Relaxed structures from a DFT study of a regular Si-O bond near the interface of orthorhombic Hf0.5Zr0.5O2(100) on amorphous SiO2

They can include metastable forms and reference structures, such as a clean host or a free molecule. Learned potentials proposed many of the starting structures, and made any amorphous part.

A reaction's end (H2Hf25O174Si37Zr25), relaxed in r2SCAN:
263
Lattice="11.3069 0 0 0.0483 11.343 0 0 0 25.8547" pbc="T T T"
O 9.71 7.976 -0.002
O 11.199 10.263 0.043
O 2.891 6.008 0.098
O 6.754 1.067 0.15
O 4.968 7.657 0.204
O 7.292 8.838 0.247
O 9.329 1.873 0.267
O 0.384 6.783 0.274
O 2.463 10.918 0.347
O 4.897 4.108 0.384
Zr 2.44 1.833 0.948
Zr 9.147 4.112 0.941
Hf 1.13 4.992 0.965
Hf 3.582 9.301 1.034
Zr 11.321 8.59 1.183
Hf 5.934 2.777 1.348
Zr 4.661 5.844 1.256
Zr 6.862 10.693 1.261
Hf 10.485 0.604 1.434
Hf 8.253 7.386 1.386
O 8.823 10.735 1.735
O 4.28 1.585 1.759
O 10.951 3.679 1.823
O 6.617 6.183 1.833
O 1.897 8.437 1.855
O 7.717 3.309 2.42
O 5.345 10.072 2.38
O 0.964 1.073 2.454
O 2.056 3.388 2.451
O 9.937 7.915 2.549
O 3.204 5.566 2.603
O 8.925 5.599 2.571
O 4.198 7.895 2.626
O 6.512 1.013 2.74
O 11.063 10.225 2.682
O 0.722 6.127 2.904
O 5.315 4.025 2.987
O 7.517 8.666 2.951
O 3.041 10.713 3.004
O 9.816 1.616 3.103
Zr 4.625 0.499 3.606
Zr 0.296 2.841 3.614
Zr 7.093 5.105 3.636
Zr 2.464 7.325 3.601
Zr 9.302 9.685 3.715
Hf 5.683 8.582 3.935
Hf 7.98 1.808 4.016
Hf 3.463 4.071 3.996
Hf 10.337 6.295 4.006
Hf 1.289 10.874 3.971
O 3.538 1.982 4.444
O 5.854 6.525 4.439
O 10.378 4.237 4.507
O 1.274 8.784 4.474
O 8.133 11.093 4.516
O 0.547 1.272 5.026
O 9.612 8.083 5.05
O 5.112 10.329 5.008
O 7.337 3.55 5.051
O 2.799 5.802 5.086
O 1.722 3.544 5.231
O 8.513 5.821 5.204
O 3.965 8.082 5.216
O 6.227 1.284 5.338
O 10.753 10.375 5.271
O 4.727 4.237 5.692
O 0.237 6.513 5.696
O 7.004 8.797 5.653
O 2.524 11.08 5.695
O 9.213 2.007 5.754
Zr 2.348 1.794 6.283
Zr 9.162 4.075 6.294
Zr 4.624 6.34 6.255
Zr 0.116 8.624 6.263
Zr 6.91 10.878 6.28
Hf 10.421 0.631 6.614
Hf 1.409 5.125 6.646
Hf 8.169 7.416 6.583
Hf 3.704 9.676 6.579
Hf 5.901 2.877 6.654
O 6.491 6.196 7.071
O 1.976 8.575 7.105
O 4.178 1.727 7.187
O 11.007 3.948 7.161
O 8.731 10.841 7.178
O 0.881 1.117 7.595
O 9.945 7.945 7.638
O 5.444 10.242 7.634
O 7.68 3.416 7.709
O 3.191 5.655 7.657
O 8.842 5.68 7.836
O 4.358 7.968 7.779
O 11.089 10.212 7.828
O 6.582 1.151 7.993
O 2.052 3.378 7.957
O 0.795 6.252 8.319
O 7.571 8.576 8.295
O 9.837 1.737 8.441
O 5.278 3.935 8.398
O 3.119 10.799 8.388
Zr 2.568 7.445 8.835
Zr 7 5.194 8.891
Zr 9.279 9.73 8.885
Zr 4.791 0.649 8.961
Zr 0.246 2.877 8.972
Hf 10.281 6.417 9.185
Hf 5.738 8.737 9.236
Hf 1.276 10.781 9.161
Hf 7.998 1.912 9.35
Hf 3.462 4.027 9.375
O 5.78 6.627 9.615
O 1.213 8.726 9.63
O 10.357 4.349 9.812
O 8.373 11.273 10.008
O 0.76 1.199 10.1
O 3.611 1.932 10.103
O 2.779 5.839 10.195
O 9.665 8.151 10.24
O 5.253 10.488 10.224
O 7.376 3.685 10.396
O 8.461 5.972 10.39
O 3.929 8.233 10.375
O 10.767 10.376 10.376
O 6.284 1.448 10.657
O 1.683 3.549 10.688
O 7.069 8.945 10.914
O 4.808 4.291 10.969
O 0.059 6.535 11.039
O 9.235 2.217 11.162
O 2.219 10.743 11.218
Zr 4.517 6.504 11.301
Zr 9.105 4.29 11.486
Zr 0.206 8.652 11.458
Zr 2.206 1.468 11.571
Hf 9.976 0.383 11.671
Zr 6.743 10.915 11.714
Hf 8.282 7.555 11.812
Hf 1.343 5.314 11.943
Hf 5.946 3.024 12.048
O 6.422 6.396 12.102
O 1.928 8.104 12.253
O 10.943 4.077 12.529
O 0.253 1.486 12.572
O 3.311 5.443 12.625
O 8.459 11.126 12.638
Hf 3.279 9.504 12.663
H 3.821 4.618 12.841
O 9.919 8.188 12.886
O 8.785 5.803 12.999
O 4.659 7.826 13.015
O 11 10.329 12.972
O 3.347 0.639 13.144
O 5.98 1.266 13.13
O 7.421 3.81 13.227
O 5.232 10.314 13.199
Si 0.254 2.866 13.385
O 1.875 3.192 13.359
O 4.401 3.345 13.544
Si 6.116 7.267 13.495
O 7.314 8.299 13.5
O 1.112 5.936 13.831
Si 4.802 0.428 13.865
Si 10.282 9.309 14.032
Si 7.773 5.166 14.125
H 3.549 6.847 14.45
Si 3.092 3.395 14.507
O 2.675 9.441 14.54
O 6.434 6.045 14.556
O 10.9 2.688 14.796
Si 2.337 6.196 14.868
O 0.161 8.761 14.957
O 9.085 9.656 15.074
O 2.808 4.708 15.38
O 4.819 0.579 15.495
O 2.86 2.169 15.531
O 8.611 4.997 15.492
Si 1.641 8.78 15.61
O 0.227 0.334 15.984
O 1.899 7.239 16.05
Si 10.977 1.834 16.161
Si 4.11 1.714 16.447
O 9.345 7.41 16.428
O 9.44 1.671 16.604
O 5.044 3.055 16.573
Si 9.016 9.002 16.571
Si 9.316 5.82 16.713
O 10.743 5.113 17.02
O 1.528 9.658 16.978
O 0.517 2.744 17.197
Si 0.261 10.621 17.239
O 7.564 9.187 17.326
O 10.174 9.784 17.415
O 7.466 3.055 17.459
Si 5.986 3.544 17.801
Si 8.727 2.204 17.941
O 3.658 1.317 17.957
Si 11.087 3.903 18.06
O 6.005 5.133 18.135
O 8.556 5.576 18.099
O 0.35 0.222 18.556
O 9.78 3.167 18.717
O 8.262 0.919 18.777
Si 6.948 8.931 18.831
Si 7.245 5.812 18.973
O 5.502 2.737 19.109
O 0.719 4.418 19.242
O 7.173 7.388 19.196
O 5.361 9.12 19.205
Si 4.211 1.825 19.42
O 1.312 6.974 19.67
O 7.743 9.909 19.834
O 0.67 9.489 19.936
Si 0.192 11.009 20.063
Si 8.452 11.328 20.076
O 4.701 0.54 20.234
Si 1.18 5.497 20.322
O 3.241 2.657 20.436
O 7.414 5.085 20.399
O 9.967 11.063 20.498
Si 1.534 8.308 20.563
O 3.084 8.757 20.561
Si 4.69 8.831 20.675
O 2.63 5.13 20.901
O 0.96 0.519 21.142
O 5.051 4.367 21.219
O 7.741 0.786 21.28
O 5.251 7.466 21.348
Si 3.535 3.929 21.441
O 0.178 5.571 21.599
Si 6.562 4.612 21.684
Si 4.666 0.17 21.815
O 5.103 9.954 21.779
O 0.908 8.042 22.041
O 7.207 3.243 22.222
O 3.21 0.378 22.407
Si 7.158 1.658 22.466
Si 1.65 0.676 22.579
O 5.651 1.114 22.687
O 6.514 5.752 22.836
Si 0.416 6.671 22.777
Si 5.504 7.021 22.888
O 3.339 3.715 23.04
O 1.379 2.155 23.175
O 4.115 6.697 23.628
O 10.382 6.746 23.664
O 6.231 8.204 23.745
O 1.166 10.932 23.667
O 8.092 1.411 23.77
O 1.628 6.294 23.763
Si 2.505 2.866 24.144
Si 2.837 6.966 24.619
O 3.318 1.741 24.952
O 2.688 8.493 25.132
Si 5.916 8.679 25.238
Si 7.949 1.905 25.277
Si 10.215 6.432 25.259
Si 1.139 11.098 25.258
O 1.885 3.587 25.509
O 10.719 4.795 25.528
O 7.461 3.407 25.636
O 5.243 10.107 25.607
O 0.604 1.224 25.788
O 8.665 5.887 25.807

A reaction's end (H2Hf25O174Si37Zr25), relaxed in HSE06:
263
Lattice="11.3069 0 0 0.0483 11.343 0 0 0 25.8547" pbc="T T T"
O 9.695 7.979 0.022
O 11.207 10.249 0.057
O 6.748 1.062 0.183
O 2.888 5.997 0.163
O 4.961 7.645 0.242
O 9.317 1.885 0.287
O 0.353 6.779 0.322
O 7.274 8.845 0.261
O 4.906 4.135 0.412
O 2.457 10.92 0.38
Zr 2.414 1.83 0.962
Zr 9.119 4.122 0.96
Hf 1.1 4.972 0.962
Hf 3.563 9.292 1.065
Zr 11.297 8.588 1.21
Zr 4.651 5.838 1.307
Zr 6.837 10.687 1.289
Hf 10.464 0.6 1.443
Hf 5.916 2.782 1.37
Hf 8.23 7.395 1.408
O 4.243 1.617 1.79
O 10.914 3.711 1.85
O 8.793 10.748 1.756
O 6.594 6.205 1.878
O 1.863 8.458 1.892
O 7.69 3.327 2.437
O 2.018 3.405 2.448
O 5.32 10.09 2.41
O 0.932 1.091 2.463
O 8.89 5.611 2.593
O 9.906 7.93 2.567
O 3.202 5.586 2.66
O 4.156 7.918 2.666
O 11.03 10.23 2.696
O 6.476 1.024 2.753
O 0.707 6.154 2.937
O 5.295 4.051 3.004
O 7.488 8.697 2.96
O 3.016 10.748 3.032
O 9.794 1.631 3.107
Zr 4.592 0.511 3.62
Zr 0.258 2.85 3.622
Zr 2.423 7.328 3.621
Zr 7.061 5.119 3.658
Zr 9.268 9.696 3.729
Hf 7.952 1.815 4.026
Hf 3.431 4.081 4.022
Hf 10.308 6.302 4.022
Hf 5.653 8.595 3.967
Hf 1.259 10.883 3.987
O 3.518 1.996 4.469
O 10.352 4.249 4.527
O 5.84 6.541 4.477
O 1.263 8.8 4.508
O 8.113 11.109 4.534
O 0.518 1.286 5.029
O 5.073 10.349 5.03
O 7.306 3.564 5.061
O 2.761 5.82 5.121
O 9.579 8.098 5.058
O 1.688 3.553 5.234
O 8.481 5.829 5.224
O 6.205 1.298 5.347
O 3.958 8.083 5.268
O 10.725 10.38 5.276
O 4.696 4.272 5.711
O 0.197 6.54 5.714
O 6.978 8.831 5.665
O 2.487 11.099 5.712
O 9.183 2.035 5.753
Zr 2.313 1.804 6.286
Zr 9.113 4.087 6.301
Zr 4.579 6.349 6.285
Zr 0.081 8.634 6.273
Zr 6.861 10.892 6.29
Hf 10.369 0.638 6.612
Hf 8.126 7.434 6.593
Hf 3.655 9.686 6.614
Hf 5.862 2.886 6.666
Hf 1.368 5.141 6.659
O 6.429 6.253 7.113
O 1.926 8.581 7.136
O 4.136 1.763 7.192
O 10.948 3.998 7.173
O 8.68 10.855 7.182
O 0.829 1.144 7.592
O 9.896 7.968 7.64
O 7.629 3.448 7.719
O 3.148 5.674 7.689
O 5.409 10.249 7.652
O 8.776 5.702 7.842
O 11.036 10.229 7.828
O 1.99 3.408 7.938
O 4.274 7.995 7.868
O 6.522 1.175 7.987
O 0.762 6.288 8.336
O 7.525 8.59 8.318
O 9.777 1.776 8.418
O 5.249 3.98 8.416
O 3.074 10.84 8.367
Zr 0.181 2.896 8.949
Zr 6.945 5.233 8.912
Zr 2.504 7.446 8.879
Zr 9.227 9.751 8.885
Zr 4.746 0.652 8.962
Hf 1.226 10.835 9.146
Hf 10.214 6.433 9.179
Hf 3.429 4.051 9.349
Hf 5.709 8.721 9.286
Hf 7.937 1.941 9.352
O 5.713 6.629 9.684
O 1.219 8.784 9.654
O 10.324 4.372 9.826
O 3.545 1.984 9.995
O 8.313 11.296 9.976
O 0.648 1.23 10.098
O 9.608 8.172 10.229
O 5.174 10.485 10.243
O 2.738 5.842 10.25
O 7.311 3.723 10.408
O 8.421 5.989 10.398
O 10.723 10.394 10.363
O 3.897 8.217 10.54
O 6.204 1.471 10.633
O 1.613 3.557 10.625
O 7.03 8.981 10.936
O 4.671 4.326 11.044
O 11.322 6.573 11.007
O 9.168 2.232 11.139
O 2.278 10.864 11.114
Zr 4.463 6.423 11.44
Zr 0.129 8.683 11.444
Zr 2.179 1.566 11.51
Zr 9.048 4.297 11.492
Hf 9.983 0.428 11.663
Zr 6.741 10.985 11.682
Hf 1.234 5.281 11.846
Hf 8.234 7.579 11.831
Hf 5.91 3.067 12.108
O 6.388 6.409 12.153
O 1.819 8.263 12.284
Hf 3.355 9.518 12.307
O 10.867 4.008 12.515
O 0.273 1.502 12.596
O 8.453 11.149 12.595
O 3.006 5.837 12.823
O 9.89 8.207 12.879
O 10.96 10.352 12.942
O 3.462 1.016 12.968
O 8.783 5.828 12.985
O 6.078 1.291 13.135
O 5.163 10.419 13.079
O 7.456 3.836 13.223
O 4.618 7.768 13.161
O 1.891 3.293 13.271
Si 0.281 2.884 13.409
O 7.291 8.317 13.521
O 4.531 3.44 13.567
Si 6.107 7.273 13.569
Si 4.785 0.531 13.779
O 0.802 5.868 13.765
Si 10.332 9.3 14.018
Si 7.813 5.183 14.138
O 2.708 9.878 14.17
Si 2.276 6.143 14.313
Si 3.165 3.528 14.379
O 6.489 6.048 14.604
O 0.305 8.745 14.814
O 11.035 2.68 14.862
O 9.205 9.61 15.137
O 2.895 4.909 15.164
O 2.529 7.46 15.187
Si 1.874 8.948 15.172
O 4.754 0.685 15.406
O 2.865 2.375 15.478
O 8.687 5.009 15.482
H 5.558 8.711 15.908
O 0.358 0.302 15.99
H 5.043 8.188 16.044
Si 11.058 1.775 16.198
Si 4.1 1.841 16.368
O 5.061 3.153 16.54
O 9.519 7.364 16.461
O 9.506 1.587 16.601
Si 9.224 8.953 16.633
Si 9.4 5.778 16.728
O 1.792 9.562 16.69
O 10.793 5.018 17.056
Si 0.558 10.5 17.151
O 0.537 2.644 17.308
O 7.491 3.066 17.339
O 7.807 9.161 17.442
O 10.465 9.687 17.392
Si 6.032 3.578 17.759
O 3.67 1.403 17.873
Si 8.7 2.166 17.869
Si 11.077 3.817 18.12
O 8.618 5.572 18.109
O 6.085 5.154 18.154
O 0.867 11.327 18.511
O 8.1 0.932 18.702
O 9.734 3.097 18.706
Si 7.088 8.917 18.905
Si 7.325 5.809 19.008
O 5.548 2.746 19.053
O 5.475 9.063 19.195
Si 4.242 1.846 19.343
O 0.656 4.331 19.339
O 7.31 7.38 19.296
O 1.286 6.89 19.694
O 7.802 9.952 19.92
Si 8.462 0.052 20.001
Si 0.328 10.934 19.983
O 4.691 0.531 20.138
O 0.575 9.36 20.063
O 10.082 11.224 20.116
O 3.288 2.656 20.39
O 7.454 5.061 20.426
Si 1.163 5.428 20.377
O 3.097 8.706 20.418
Si 1.56 8.222 20.574
Si 4.7 8.791 20.617
O 2.63 5.084 20.92
O 1.002 0.412 21.152
O 5.075 4.345 21.237
O 8 0.872 21.287
Si 3.56 3.893 21.437
O 5.21 7.448 21.366
Si 4.684 0.165 21.719
Si 6.582 4.609 21.704
O 0.192 5.52 21.673
O 5.061 9.939 21.703
O 1.069 7.938 22.095
O 7.231 3.25 22.262
O 3.266 0.423 22.387
Si 7.244 1.656 22.439
O 5.751 1.056 22.539
Si 1.692 0.635 22.578
O 6.51 5.764 22.839
Si 0.462 6.621 22.838
Si 5.481 7.016 22.905
O 3.343 3.653 23.029
O 1.378 2.109 23.17
O 4.107 6.673 23.666
O 10.414 6.765 23.697
O 1.237 10.902 23.69
O 8.082 1.397 23.802
O 6.185 8.211 23.763
O 1.63 6.221 23.861
Si 2.489 2.836 24.143
Si 2.844 6.938 24.675
O 3.297 1.731 24.979
O 2.686 8.465 25.173
Si 7.935 1.902 25.302
Si 10.202 6.44 25.287
Si 5.892 8.672 25.265
Si 1.147 11.087 25.276
O 1.862 3.571 25.502
O 10.69 4.798 25.545
O 5.222 10.096 25.649
O 7.448 3.402 25.661
O 0.593 1.208 25.796
O 8.653 5.894 25.835

A reaction's end (H2Hf25O174Si37Zr25), relaxed in HSE06:
263
Lattice="11.3069 0 0 0.0483 11.343 0 0 0 25.8547" pbc="T T T"
O 9.722 7.963 0.021
O 2.906 5.997 0.103
O 11.226 10.237 0.07
O 6.776 1.059 0.175
O 4.987 7.649 0.218
O 9.344 1.874 0.272
O 0.395 6.781 0.288
O 7.304 8.841 0.255
O 4.93 4.128 0.396
O 2.48 10.918 0.362
Zr 2.436 1.82 0.958
Zr 9.156 4.111 0.956
Hf 1.141 4.989 0.984
Hf 3.593 9.292 1.044
Zr 11.326 8.569 1.209
Zr 4.669 5.842 1.268
Zr 6.867 10.684 1.278
Hf 10.486 0.59 1.442
Hf 5.942 2.779 1.36
Hf 8.254 7.381 1.397
O 4.273 1.608 1.776
O 8.819 10.741 1.754
O 10.95 3.704 1.851
O 6.615 6.192 1.859
O 1.899 8.452 1.875
O 7.718 3.314 2.43
O 5.348 10.076 2.39
O 0.959 1.072 2.458
O 2.047 3.378 2.461
O 3.199 5.564 2.599
O 8.917 5.598 2.585
O 4.195 7.892 2.635
O 9.931 7.916 2.561
O 6.505 1.012 2.749
O 11.055 10.217 2.695
O 0.728 6.156 2.911
O 7.521 8.687 2.949
O 5.322 4.045 2.989
O 3.048 10.736 3.015
O 9.824 1.625 3.101
Zr 4.621 0.498 3.606
Zr 0.291 2.833 3.618
Zr 7.092 5.104 3.644
Zr 2.465 7.322 3.604
Zr 9.301 9.68 3.722
Hf 5.686 8.582 3.942
Hf 7.984 1.804 4.022
Hf 3.465 4.068 3.997
Hf 10.338 6.292 4.015
Hf 1.29 10.869 3.977
O 3.564 1.986 4.462
O 10.4 4.242 4.523
O 5.874 6.532 4.455
O 1.295 8.786 4.489
O 8.154 11.097 4.529
O 0.556 1.269 5.022
O 5.119 10.335 5.008
O 7.347 3.552 5.05
O 2.808 5.802 5.079
O 9.619 8.084 5.053
O 1.731 3.535 5.231
O 8.524 5.814 5.209
O 3.978 8.076 5.219
O 10.763 10.366 5.274
O 6.251 1.28 5.35
O 7.018 8.813 5.647
O 9.229 2.021 5.749
O 4.738 4.251 5.687
O 0.247 6.528 5.694
O 2.534 11.092 5.693
Zr 2.352 1.79 6.278
Zr 9.165 4.072 6.292
Zr 4.628 6.337 6.253
Zr 0.121 8.621 6.262
Zr 6.916 10.873 6.279
Hf 10.421 0.628 6.611
Hf 1.41 5.125 6.642
Hf 8.17 7.416 6.583
Hf 3.705 9.675 6.576
Hf 5.9 2.877 6.654
O 6.489 6.21 7.077
O 1.972 8.592 7.114
O 4.172 1.747 7.197
O 11.001 3.966 7.169
O 8.728 10.855 7.188
O 0.88 1.128 7.581
O 3.189 5.666 7.642
O 9.948 7.95 7.634
O 5.446 10.247 7.624
O 7.682 3.421 7.701
O 8.836 5.683 7.832
O 4.352 7.971 7.773
O 11.085 10.215 7.825
O 6.569 1.159 7.995
O 2.045 3.386 7.95
O 0.803 6.265 8.309
O 7.581 8.591 8.285
O 9.845 1.752 8.432
O 5.288 3.956 8.388
O 3.126 10.813 8.376
Zr 2.567 7.443 8.825
Zr 7.003 5.195 8.88
Zr 9.287 9.726 8.876
Zr 4.788 0.643 8.951
Zr 0.247 2.874 8.956
Hf 10.285 6.41 9.178
Hf 5.743 8.736 9.226
Hf 1.282 10.776 9.157
Hf 7.999 1.909 9.342
Hf 3.468 4.02 9.364
O 5.802 6.631 9.611
O 1.228 8.73 9.634
O 10.374 4.346 9.817
O 8.396 11.275 10.002
O 0.774 1.205 10.079
O 3.627 1.934 10.099
O 2.791 5.837 10.178
O 9.668 8.148 10.226
O 5.264 10.491 10.208
O 7.385 3.688 10.382
O 8.473 5.962 10.381
O 3.936 8.213 10.351
O 10.775 10.37 10.368
O 6.298 1.444 10.649
O 1.696 3.542 10.673
O 7.076 8.959 10.901
O 4.817 4.302 10.954
O 0.075 6.542 11.025
O 9.232 2.22 11.152
O 2.238 10.768 11.197
Zr 4.524 6.5 11.278
Zr 0.196 8.647 11.446
Zr 2.205 1.467 11.549
Zr 9.108 4.284 11.471
Hf 9.961 0.379 11.657
Zr 6.739 10.918 11.701
Hf 8.277 7.553 11.796
Hf 1.343 5.298 11.921
Hf 5.947 3.027 12.031
O 6.42 6.403 12.085
O 1.91 8.156 12.251
O 0.256 1.484 12.546
O 10.939 4.067 12.522
O 3.31 5.447 12.598
O 8.44 11.14 12.623
Hf 3.274 9.523 12.665
H 3.817 4.627 12.817
O 9.917 8.183 12.873
O 8.781 5.797 12.976
O 4.657 7.83 12.988
O 10.973 10.326 12.957
O 3.343 0.64 13.129
O 5.973 1.273 13.11
O 7.415 3.818 13.211
O 5.233 10.329 13.183
O 1.871 3.19 13.347
Si 0.254 2.855 13.372
O 4.393 3.348 13.517
Si 6.112 7.273 13.473
O 7.31 8.298 13.478
Si 4.798 0.44 13.849
O 1.121 5.937 13.8
Si 10.275 9.301 14.021
Si 7.767 5.176 14.104
H 3.548 6.863 14.416
Si 3.093 3.403 14.485
O 6.428 6.053 14.532
O 2.68 9.451 14.541
O 10.905 2.664 14.782
Si 2.341 6.203 14.835
O 0.163 8.771 14.941
O 9.082 9.639 15.07
O 2.816 4.72 15.349
O 4.819 0.596 15.477
O 2.865 2.186 15.516
O 8.599 5.019 15.476
Si 1.64 8.784 15.596
O 0.217 0.339 16.003
O 1.9 7.241 16.02
Si 10.963 1.836 16.161
Si 4.111 1.726 16.431
O 9.346 7.411 16.439
O 9.424 1.684 16.593
O 5.041 3.065 16.564
Si 9.018 9 16.573
Si 9.299 5.822 16.71
O 10.718 5.109 17.025
O 1.524 9.653 16.967
O 0.493 2.749 17.197
Si 0.263 10.616 17.244
O 7.57 9.184 17.336
O 10.175 9.783 17.409
O 7.448 3.05 17.463
Si 5.972 3.552 17.795
O 3.658 1.325 17.939
Si 8.71 2.201 17.936
Si 11.06 3.903 18.064
O 5.992 5.139 18.13
O 8.532 5.578 18.091
O 0.362 0.202 18.568
O 9.757 3.164 18.714
O 8.259 0.913 18.77
Si 6.941 8.93 18.834
Si 7.229 5.816 18.972
O 5.478 2.754 19.1
O 7.172 7.39 19.203
O 5.352 9.105 19.201
O 0.681 4.411 19.255
Si 4.197 1.83 19.405
O 1.293 6.954 19.678
O 7.712 9.924 19.84
O 0.663 9.469 19.939
Si 0.186 10.986 20.07
Si 8.448 11.33 20.074
O 4.689 0.547 20.218
Si 1.162 5.481 20.333
O 3.229 2.652 20.426
O 7.385 5.082 20.395
O 3.073 8.727 20.547
O 9.958 11.035 20.48
Si 1.523 8.287 20.563
Si 4.675 8.823 20.667
O 2.616 5.11 20.893
O 0.936 0.484 21.169
O 7.777 0.812 21.281
O 5.034 4.35 21.252
Si 3.516 3.913 21.444
O 5.244 7.474 21.36
O 0.18 5.56 21.623
Si 6.548 4.612 21.689
Si 4.655 0.175 21.796
O 5.07 9.957 21.762
O 0.9 8.03 22.041
O 7.201 3.248 22.23
O 3.206 0.401 22.399
Si 7.164 1.662 22.466
Si 1.642 0.657 22.595
O 5.661 1.101 22.66
O 6.513 5.76 22.83
Si 0.42 6.667 22.792
Si 5.506 7.029 22.895
O 3.294 3.692 23.037
O 1.351 2.126 23.201
O 4.126 6.7 23.642
O 10.392 6.737 23.686
O 1.192 10.905 23.689
O 8.079 1.415 23.781
O 1.638 6.312 23.773
O 6.232 8.209 23.754
Si 2.478 2.849 24.156
Si 2.851 6.964 24.634
O 3.304 1.738 24.967
O 2.712 8.485 25.155
Si 7.959 1.901 25.292
Si 10.226 6.426 25.281
Si 5.928 8.675 25.251
Si 1.156 11.079 25.278
O 1.876 3.57 25.529
O 10.723 4.796 25.555
O 5.258 10.099 25.631
O 7.476 3.4 25.659
O 0.609 1.2 25.801
O 8.678 5.879 25.831
